Relaxed structures: P-3m1 La2O3(0001) on Pm-3m CsPbF3(100)

5 cells of La2O3(0001) on 3 of CsPbF3(100), with [1-100] along [011]; the film is strained by +3.8% and −0.1% in the plane and −2.4% along its normal. The learned potential PET-MAD placed the film on the substrate, for up to three pairs of terminations. DFT then relaxed up to 6 Å on each side of the interface, with the rest of the substrate held and the rest of the film rigid, and the same atoms of each slab alone.

The strained slab of P-3m1 La2O3(0001) alone (30 La and 45 O atoms), relaxed in r2SCAN+rVV10:
75
Lattice="4.8015 4.8015 0 -9.603 4.8015 0 0 0 30.24" pbc="T T F"
O -1.602 1.506 7.225
O -0.655 5.361 7.231
O -3.536 8.229 7.221
O 2.231 2.484 7.288
O -4.479 4.39 7.291
La 0.603 0.836 7.793
La -2.251 3.716 7.815
La 1.558 4.711 7.815
La -5.16 6.604 7.815
La -1.328 7.565 7.795
O -3.781 2.143 9.271
O -0.016 3.175 9.269
O 3.906 4.131 9.285
O -6.7 5.066 9.262
O -2.834 6.071 9.286
La -1.523 1.594 10.714
La 2.318 2.556 10.709
La -4.405 4.479 10.709
La -0.565 5.439 10.713
La -3.443 8.321 10.704
O 0.696 0.939 11.342
O -2.203 3.811 11.338
O 1.649 4.758 11.338
O -5.081 6.682 11.33
O -1.221 7.658 11.34
O -1.513 1.607 13.121
O 2.328 2.568 13.121
O -4.394 4.488 13.121
O -0.553 5.448 13.121
O -3.434 8.329 13.121
La 0.697 0.937 13.747
La -2.184 3.818 13.747
La 1.657 4.778 13.747
La -5.065 6.699 13.747
La -1.224 7.659 13.747
O -3.761 2.237 15.199
O 0.081 3.197 15.199
O 3.922 4.158 15.199
O -6.641 5.118 15.199
O -2.8 6.078 15.199
La -1.493 1.627 16.649
La 2.348 2.588 16.649
La -4.374 4.508 16.649
La -0.533 5.469 16.649
La -3.414 8.35 16.649
O 0.716 0.955 17.278
O -2.165 3.836 17.278
O 1.676 4.796 17.278
O -5.046 6.716 17.278
O -1.205 7.677 17.278
O -1.485 1.633 19.041
O 2.356 2.593 19.041
O -4.366 4.514 19.041
O -0.525 5.474 19.041
O -3.406 8.355 19.041
La 0.72 0.962 19.686
La -2.16 3.843 19.686
La 1.681 4.803 19.686
La -5.041 6.724 19.686
La -1.2 7.684 19.686
O -3.712 2.273 21.134
O 0.129 3.233 21.134
O 3.97 4.193 21.134
O -6.593 5.153 21.134
O -2.752 6.114 21.134
La -1.361 1.767 22.653
La 2.48 2.728 22.653
La -4.242 4.648 22.653
La -0.401 5.609 22.653
La -3.282 8.49 22.653
O 0.835 1.074 23.23
O -5.887 2.995 23.23
O -2.046 3.955 23.23
O 1.796 4.916 23.23
O -4.926 6.836 23.23

The interface (12 Cs, 36 F, 30 La, 45 O and 12 Pb atoms), relaxed in r2SCAN+rVV10:
135
Lattice="4.8015 4.8015 0 -9.603 4.8015 0 0 0 48" pbc="T T F"
Pb -2.411 2.399 6.582
Pb 2.391 2.399 6.582
Pb -2.411 7.2 6.582
F -0.001 2.4 6.992
F -7.214 4.804 6.992
F -2.412 4.804 6.992
F 2.389 4.804 6.992
F -4.803 7.201 6.992
F -0.001 7.201 6.992
F -2.404 2.399 8.79
F 2.397 2.399 8.79
F -2.404 7.201 8.79
Cs -4.807 4.801 8.931
Cs -0.005 4.801 8.931
Cs 4.796 4.801 8.931
F -4.801 2.401 11.281
Pb -2.401 2.401 11.281
F 0 2.401 11.281
Pb 2.401 2.401 11.281
F -7.202 4.801 11.281
F -2.401 4.801 11.281
F 2.401 4.801 11.281
F -4.801 7.202 11.281
Pb -2.401 7.202 11.281
Cs 0 0 13.681
F -2.401 2.401 13.681
F 2.401 2.401 13.681
Cs -4.801 4.801 13.681
Cs 0 4.801 13.681
F -2.401 7.202 13.681
F -4.801 2.401 16.082
Pb -2.401 2.401 16.082
F 0 2.401 16.082
Pb 2.401 2.401 16.082
F -7.202 4.801 16.082
F -2.401 4.801 16.082
F 2.401 4.801 16.082
F -4.801 7.202 16.082
Pb -2.401 7.202 16.082
Cs 0 0 18.483
F -2.401 2.401 18.483
F 2.401 2.401 18.483
Cs -4.801 4.801 18.483
Cs 0 4.801 18.483
F -2.401 7.202 18.483
F 2.362 4.905 20.434
F -4.694 7.167 20.43
F 0.111 2.402 20.504
F -7.205 4.908 20.506
F -2.515 4.901 20.662
F 0.102 7.094 20.659
Pb -2.379 2.392 20.844
Pb 2.452 2.45 20.779
Pb -2.411 7.225 20.845
Cs 0.082 0.088 22.679
Cs 0.145 4.64 22.812
Cs -4.962 4.945 22.811
F -2.295 1.458 23.247
F -3.355 7.314 23.244
F 2.105 2.118 23.269
O -0.195 2.78 25.326
O -6.833 4.615 25.323
O 3.742 3.752 25.362
O -3.123 5.325 25.4
O 0.514 6.489 25.401
La -1.95 1.182 25.745
La -3.629 7.662 25.743
La 2.082 2.089 25.761
La -4.765 3.86 26.231
La -0.951 4.848 26.231
O -2.428 3.118 27.338
O -1.694 7.185 27.337
O 1.488 4.353 27.412
O -5.262 6.298 27.41
O 0.584 0.594 27.544
La -0.067 2.676 28.834
La 3.733 3.743 28.767
La -6.937 4.744 28.835
La -3.087 5.72 28.885
La 0.909 6.525 28.885
O -4.653 3.976 29.36
O -0.835 4.96 29.36
O -1.736 1.122 29.528
O 2.122 2.131 29.522
O -3.689 7.876 29.528
O -0.116 2.774 31.265
O 3.725 3.735 31.265
O -6.838 4.695 31.265
O -2.997 5.655 31.265
O 0.844 6.616 31.265
La -1.747 1.144 31.892
La 2.094 2.104 31.892
La -4.628 4.025 31.892
La -0.787 4.985 31.892
La -3.668 7.866 31.892
O 0.518 0.523 33.344
O -2.363 3.404 33.344
O 1.478 4.365 33.344
O -5.244 6.285 33.344
O -1.403 7.246 33.344
La -0.096 2.795 34.793
La 3.746 3.755 34.793
La -6.818 4.715 34.793
La -2.977 5.676 34.793
La 0.865 6.636 34.793
O -1.728 1.161 35.423
O 2.113 2.122 35.423
O -4.609 4.042 35.423
O -0.768 5.003 35.423
O -3.649 7.884 35.423
O -0.088 2.8 37.185
O 3.753 3.76 37.185
O -6.81 4.721 37.185
O -2.969 5.681 37.185
O 0.872 6.641 37.185
La -1.724 1.169 37.83
La 2.118 2.129 37.83
La -4.604 4.05 37.83
La -0.763 5.01 37.83
La -3.644 7.891 37.83
O -2.315 3.44 39.278
O 1.526 4.4 39.278
O -9.037 5.36 39.278
O -5.196 6.321 39.278
O -1.355 7.281 39.278
La -3.805 1.974 40.798
La 0.036 2.935 40.798
La 3.877 3.895 40.798
La -6.686 4.855 40.798
La -2.845 5.816 40.798
O -1.609 1.281 41.374
O 2.233 2.242 41.374
O -4.489 4.162 41.374
O -0.648 5.122 41.374
O -3.529 8.003 41.374
